Relaxed structures: Li2TlI3

One point defect at a time was put into Li2TlI3: I vacancy (4-fold site); Tl vacancy; I interstitial. The perfect cell has 48 atoms. Its lattice was held, and the atoms relaxed.

Li2TlI3 (P-4m2), relaxed in r2SCAN+rVV10:
{"group": "P-4m2", "cell": {"a": 4.313, "c": 10.819}, "sites": [["I", "1d", 0, 0, 0.5], ["I", "2f", 0.5, 0.5, 0.1878], ["Li", "2g", 0, 0.5, 0.6535], ["Tl", "1a", 0, 0, 0]]}

A neutral I vacancy (4-fold site) in Li2TlI3 (P-4m2), 48-atom cell, relaxed in r2SCAN:
{"group": "I-42m", "cell": {"a": 12.352, "c": 21.815}, "sites": [["I", "2b", 0, 0, 0.5], ["I", "4c", 0, 0.5, 0], ["I", "8i", 0.2484, 0.2484, 0.0025], ["I", "16j", 0.0032, 0.2506, 0.3453], ["I", "16j", 0.0039, 0.2511, 0.1566], ["Li", "8i", 0.1251, 0.1251, 0.4243], ["Li", "8i", 0.1564, 0.1564, 0.9051], ["Li", "16j", 0.1216, 0.3758, 0.5778], ["Tl", "4d", 0, 0.5, 0.25], ["Tl", "4e", 0, 0, 0.2562], ["Tl", "8i", 0.2479, 0.2479, 0.7445]]}

A neutral I vacancy (4-fold site) in Li2TlI3 (P-4m2), 48-atom cell, relaxed in PBEsol:
{"group": "I-42m", "cell": {"a": 12.088, "c": 21.589}, "sites": [["I", "2b", 0, 0, 0.5], ["I", "4c", 0, 0.5, 0], ["I", "8i", 0.2474, 0.2474, 0.0034], ["I", "16j", 0.0045, 0.2505, 0.3435], ["I", "16j", 0.0049, 0.2509, 0.1598], ["Li", "8i", 0.1258, 0.1258, 0.4243], ["Li", "8i", 0.1579, 0.1579, 0.9036], ["Li", "16j", 0.1213, 0.3766, 0.5794], ["Tl", "4d", 0, 0.5, 0.25], ["Tl", "4e", 0, 0, 0.2578], ["Tl", "8i", 0.2467, 0.2467, 0.7455]]}

A neutral I vacancy (4-fold site) in Li2TlI3 (P-4m2), 48-atom cell, relaxed in r2SCAN+rVV10:
{"group": "I-42m", "cell": {"a": 12.198, "c": 21.638}, "sites": [["I", "2b", 0, 0, 0.5], ["I", "4c", 0, 0.5, 0], ["I", "8i", 0.2472, 0.2472, 0.0032], ["I", "16j", 0.0035, 0.2506, 0.3449], ["I", "16j", 0.0042, 0.2504, 0.1569], ["Li", "8i", 0.1262, 0.1262, 0.4245], ["Li", "8i", 0.1518, 0.1518, 0.9075], ["Li", "16j", 0.1213, 0.3759, 0.5783], ["Tl", "4d", 0, 0.5, 0.25], ["Tl", "4e", 0, 0, 0.2552], ["Tl", "8i", 0.2475, 0.2475, 0.7469]]}

A neutral Tl vacancy in Li2TlI3 (P-4m2), 48-atom cell, spin-polarized, relaxed in r2SCAN:
{"group": "I-42m", "cell": {"a": 12.352, "c": 21.815}, "sites": [["I", "4d", 0, 0.5, 0.25], ["I", "4e", 0, 0, 0.2504], ["I", "8i", 0.2483, 0.2483, 0.2487], ["I", "16j", 0.0004, 0.2494, 0.5943], ["I", "16j", 0.002, 0.2544, 0.9042], ["Li", "8i", 0.1226, 0.1226, 0.1717], ["Li", "8i", 0.1258, 0.1258, 0.6734], ["Li", "16j", 0.1227, 0.3725, 0.3254], ["Tl", "2b", 0, 0, 0.5], ["Tl", "4c", 0, 0.5, 0], ["Tl", "8i", 0.237, 0.237, 0.9989]]}

A neutral Tl vacancy in Li2TlI3 (P-4m2), 48-atom cell, spin-polarized, relaxed in PBEsol:
{"group": "I-42m", "cell": {"a": 12.088, "c": 21.589}, "sites": [["I", "4d", 0, 0.5, 0.25], ["I", "4e", 0, 0, 0.2496], ["I", "8i", 0.2482, 0.2482, 0.2487], ["I", "16j", 0.0005, 0.2487, 0.5921], ["I", "16j", 0.0021, 0.2553, 0.9065], ["Li", "8i", 0.1231, 0.1231, 0.1703], ["Li", "8i", 0.1254, 0.1254, 0.6729], ["Li", "16j", 0.1226, 0.3724, 0.3265], ["Tl", "2b", 0, 0, 0.5], ["Tl", "4c", 0, 0.5, 0], ["Tl", "8i", 0.2393, 0.2393, 0.9992]]}

A neutral Tl vacancy in Li2TlI3 (P-4m2), 48-atom cell, spin-polarized, relaxed in r2SCAN+rVV10:
{"group": "I-42m", "cell": {"a": 12.198, "c": 21.638}, "sites": [["I", "4d", 0, 0.5, 0.25], ["I", "4e", 0, 0, 0.2504], ["I", "8i", 0.2481, 0.2481, 0.2487], ["I", "16j", 0.0004, 0.2493, 0.5937], ["I", "16j", 0.0023, 0.2533, 0.9052], ["Li", "8i", 0.1225, 0.1225, 0.1712], ["Li", "8i", 0.1258, 0.1258, 0.6733], ["Li", "16j", 0.1234, 0.373, 0.3259], ["Tl", "2b", 0, 0, 0.5], ["Tl", "4c", 0, 0.5, 0], ["Tl", "8i", 0.2397, 0.2397, 0.9998]]}

A neutral I interstitial in Li2TlI3 (P-4m2), 48-atom cell, spin-polarized, relaxed in r2SCAN:
49
Lattice="-8.7343 8.7343 0 -8.7343 -8.7343 0 8.7343 0 10.9073" pbc="T T T"
Tl -8.72 -0.016 0.094
Tl -8.715 4.312 0.096
I -2.328 2.154 2.047
I -10.66 -2.244 2.089
I -1.927 -2.19 2.086
I -11.175 2.149 2.143
I -6.831 2.148 2.101
I -6.809 -8.192 2.183
I -6.787 -4.97 2.18
I -6.209 -1.589 2.226
I -6.202 5.889 2.22
Li -4.685 -6.575 3.757
Li -8.481 -2.26 3.822
Li 0.257 -2.177 3.817
Li -0.099 2.142 3.779
Li -4.542 2.155 3.779
Li -4.067 -2.1 3.889
Li -8.96 2.146 3.863
Li -4.067 6.407 3.89
I -4.423 -4.351 5.463
I -8.712 -0.054 5.508
I -8.707 4.349 5.505
I -4.431 8.663 5.458
I -4.364 0.05 5.581
I -0.051 -0.032 5.587
I -4.36 4.257 5.582
I -0.044 4.319 5.582
Li -2.22 -4.344 7.026
Li -10.963 -0.089 7.023
Li -6.569 -4.359 7.193
Li 2.161 -0.078 7.193
Li -6.558 0 7.225
Li -2.204 0.042 7.209
Li -6.555 4.3 7.225
Li -2.197 4.253 7.205
I -2.264 -6.584 8.646
I -2.275 -2.216 8.783
I -2.276 6.515 8.775
I 2.189 2.149 8.878
I -6.616 -2.197 8.967
I 2.119 -2.238 8.969
I -6.524 2.15 9.019
I -2.152 2.148 8.969
Tl -0.256 -4.417 10.591
Tl -0.259 8.713 10.584
Tl -4.317 -4.472 10.791
Tl 4.417 0.031 10.794
Tl -4.247 -0.14 10.889
Tl -4.236 4.428 10.874

A neutral I interstitial in Li2TlI3 (P-4m2), 48-atom cell, spin-polarized, relaxed in PBEsol:
49
Lattice="-8.5475 8.5475 0 -8.5475 -8.5475 0 8.5475 0 10.7943" pbc="T T T"
Tl -4.184 -4.168 0.064
Tl -12.726 -0.187 0.074
Tl -8.539 -0.019 0.064
Tl -8.547 4.232 0.059
I -10.346 -2.207 2.027
I -1.801 -2.131 2.023
I -6.747 2.112 2.045
I -2.299 2.1 1.96
I -5.947 -1.518 2.134
I -11.005 2.105 2.115
I -5.95 5.74 2.128
I -6.73 -8.064 2.219
I -6.728 -4.814 2.222
Li -4.682 -6.455 3.707
Li -8.173 -2.285 3.728
Li 0.377 -2.011 3.72
Li -4.486 2.085 3.693
Li -3.879 -2.063 3.844
Li -8.827 2.121 3.819
Li -0.145 2.121 3.755
Li -3.877 6.234 3.845
I -4.351 -4.266 5.398
I 0.049 -4.222 5.394
I -8.486 -0.078 5.4
I -4.342 8.445 5.39
I -4.283 0.04 5.523
I -4.301 4.13 5.516
I -0.078 0.003 5.571
I -0.092 4.24 5.568
Li -2.153 -4.205 6.924
Li -10.694 -0.137 6.921
Li -6.445 -4.243 7.137
Li 2.118 -0.102 7.136
Li -6.429 0.021 7.186
Li -2.195 0.075 7.186
Li -2.211 4.123 7.179
Li -6.446 4.186 7.183
I -2.195 -6.446 8.496
I -2.242 -2.161 8.732
I -2.242 6.362 8.725
I 2.127 2.101 8.805
I 2.055 -2.204 8.928
I -6.491 -2.138 8.926
I -6.366 2.104 9.021
I -2.142 2.102 8.978
Tl -0.273 -4.353 10.485
Tl 8.278 0.01 10.476
Tl -4.199 -4.41 10.584
Tl 4.357 0.056 10.581

A neutral I interstitial in Li2TlI3 (P-4m2), 48-atom cell, spin-polarized, relaxed in r2SCAN+rVV10:
49
Lattice="-8.625 8.625 0 -8.625 -8.625 0 8.625 0 10.8192" pbc="T T T"
Tl -4.198 -4.215 0.023
Tl -12.828 -0.171 0.031
Tl -8.625 -0.022 0.065
Tl -8.624 4.265 0.068
I -2.295 2.123 2.02
I -10.488 -2.229 2.065
I -1.864 -2.151 2.063
I -11.059 2.122 2.134
I -6.755 2.121 2.059
I -6.764 -8.111 2.194
I -6.756 -4.893 2.19
I -6.071 -1.558 2.177
I -6.066 5.802 2.173
Li -4.681 -6.5 3.718
Li -4.505 2.127 3.727
Li -8.307 -2.274 3.77
Li 0.321 -2.099 3.764
Li -8.86 2.122 3.823
Li -0.115 2.121 3.774
Li -3.967 -2.067 3.86
Li -3.968 6.315 3.86
I -4.377 -4.295 5.409
I -8.582 -0.069 5.437
I -8.58 4.318 5.433
I -4.381 8.544 5.408
I -4.321 0.056 5.537
I -4.318 4.195 5.54
I -0.069 -0.025 5.573
I -0.065 4.269 5.57
Li -2.179 -4.265 6.943
Li -10.809 -0.113 6.944
Li -6.486 -4.29 7.143
Li 2.137 -0.092 7.143
Li -6.483 0.012 7.185
Li -2.203 0.062 7.173
Li -6.484 4.233 7.185
Li -2.197 4.181 7.173
I -2.233 -6.502 8.525
I -2.255 -2.182 8.715
I -2.254 6.427 8.713
I 2.147 2.122 8.799
I -6.541 -2.163 8.914
I 2.084 -2.217 8.915
I -2.149 2.122 8.938
I -6.431 2.123 8.992
Tl -0.276 -4.383 10.502
Tl 8.351 0.003 10.499
Tl -4.248 -4.438 10.664
Tl 4.379 0.054 10.667
